Relaxed surfaces of FeBeSi (P4/nmm)

Miller indices refer to the conventional cell with roughly a = 2.8 Å, c = 7.1 Å. A slab's termination, or an adsorbate's site, needn't be the most stable one. Unless it was free, the lattice is the bulk crystal's, which may come from another functional.

A (110) slab (12 Be, 12 Fe and 12 Si atoms), relaxed in r2SCAN:
36
Lattice="4.0157 0 0 0 7.3646 0 0 0 24.1793" pbc="T T F"
Si 0 0.746 6.898
Si 2.008 6.619 6.898
Fe 2.008 1.843 7.137
Fe 0 5.522 7.137
Be 0 3.147 7.314
Be 2.008 4.217 7.314
Si 2.008 0.712 9.032
Si 0 6.652 9.032
Fe 0 1.752 9.081
Fe 2.008 5.613 9.081
Be 2.008 3.109 9.151
Be 0 4.255 9.151
Si 0 0.737 11.084
Fe 2.008 1.784 11.083
Be 0 3.142 11.088
Be 2.008 4.223 11.088
Fe 0 5.581 11.083
Si 2.008 6.627 11.084
Si 2.008 0.737 13.095
Fe 0 1.784 13.097
Be 2.008 3.142 13.091
Be 0 4.223 13.091
Fe 2.008 5.581 13.097
Si 0 6.627 13.095
Be 0 3.109 15.028
Be 2.008 4.255 15.028
Si 0 0.712 15.147
Fe 2.008 1.752 15.098
Fe 0 5.613 15.098
Si 2.008 6.652 15.147
Be 2.008 3.147 16.865
Be 0 4.217 16.865
Fe 0 1.843 17.042
Fe 2.008 5.522 17.042
Si 2.008 0.746 17.281
Si 0 6.619 17.281

A (001) slab (4 Be, 4 Fe and 4 Si atoms), relaxed in r2SCAN:
12
Lattice="2.8395 0 0 0 2.8395 0 0 0 27.36" pbc="T T F"
Si 0.71 0.71 7.102
Fe 2.13 2.13 8.192
Be 0.71 0.71 9.469
Be 2.13 2.13 10.523
Fe 0.71 0.71 11.878
Si 2.13 2.13 12.927
Si 0.71 0.71 14.433
Fe 2.13 2.13 15.482
Be 0.71 0.71 16.837
Be 2.13 2.13 17.891
Fe 0.71 0.71 19.168
Si 2.13 2.13 20.258

A (111) slab (12 Be, 12 Fe and 12 Si atoms), relaxed in r2SCAN:
36
Lattice="4.0157 0 0 2.0079 7.6334 0 0 0 25.366" pbc="T T F"
Si 4.014 0.425 6.855
Fe 2.007 1.148 7.478
Be 4.014 2.296 8.065
Be 2.006 3.217 8.274
Fe 4.015 4.511 8.439
Si 2.007 5.541 8.464
Si 4.015 6.948 8.729
Fe 4.015 0.371 9.25
Be 2.009 1.621 9.718
Be 4.017 2.752 10.114
Fe 2.008 4.063 10.335
Si 4.015 5.088 10.547
Si 2.008 6.463 10.867
Fe 4.016 7.459 11.153
Be 4.015 1.13 11.592
Be 2.007 2.236 11.871
Fe 4.016 3.544 12.251
Si 2.008 4.55 12.516
Si 4.016 5.964 12.85
Fe 2.008 6.97 13.115
Be 2.009 0.644 13.495
Be 4.017 1.75 13.774
Fe 2.008 3.054 14.213
Si 4.016 4.05 14.499
Si 2.008 5.426 14.819
Fe 4.016 6.45 15.031
Be 4.015 0.128 15.252
Be 2.007 1.26 15.648
Fe 4.016 2.509 16.116
Si 2.008 3.566 16.637
Si 4.016 4.972 16.902
Fe 2.008 6.003 16.927
Be 4.017 7.296 17.092
Be 4.018 0.584 17.301
Fe 2.009 1.732 17.888
Si 4.017 2.455 18.511

A (210) slab (18 Be, 18 Fe and 18 Si atoms), relaxed in r2SCAN:
54
Lattice="6.3494 0 0 0 7.3646 0 0 0 24.934" pbc="T T F"
Si 0.414 0.663 6.953
Fe 0.437 5.594 7.184
Be 0.414 3.171 7.534
Si 2.33 6.655 7.584
Fe 2.156 1.845 7.805
Be 2.276 4.218 7.97
Si 4.131 0.818 8.115
Be 4.229 3.138 8.447
Fe 4.109 5.551 8.356
Si 5.98 6.663 8.901
Fe 6.006 1.729 8.98
Be 6.017 4.299 9.109
Si 1.585 0.7 9.586
Fe 1.577 5.614 9.621
Be 1.52 3.091 9.68
Fe 3.5 1.767 10.229
Be 3.452 4.248 10.218
Si 3.504 6.646 10.191
Si 5.395 0.725 10.888
Be 5.347 3.135 10.892
Fe 5.395 5.596 10.882
Fe 0.951 1.783 11.514
Be 0.922 4.225 11.509
Si 0.955 6.623 11.518
Si 2.865 0.745 12.136
Be 2.859 3.15 12.111
Fe 2.86 5.575 12.14
Fe 4.76 1.79 12.794
Be 4.761 4.215 12.823
Si 4.754 6.619 12.798
Si 0.315 0.741 13.416
Be 0.348 3.139 13.425
Fe 0.319 5.581 13.42
Be 2.273 4.23 14.042
Si 2.224 6.64 14.046
Fe 2.224 1.768 14.052
Si 4.115 0.718 14.743
Be 4.167 3.117 14.716
Fe 4.119 5.597 14.705
Fe 6.042 1.75 15.313
Be 6.099 4.274 15.254
Si 6.035 6.665 15.348
Be 1.603 3.066 15.825
Si 1.639 0.702 16.033
Fe 1.614 5.635 15.954
Be 3.39 4.226 16.487
Fe 3.511 1.813 16.578
Si 3.488 6.547 16.819
Be 5.344 3.146 16.964
Fe 5.463 5.519 17.129
Si 5.289 0.709 17.35
Be 0.856 4.193 17.4
Fe 0.833 1.771 17.75
Si 0.855 6.701 17.981
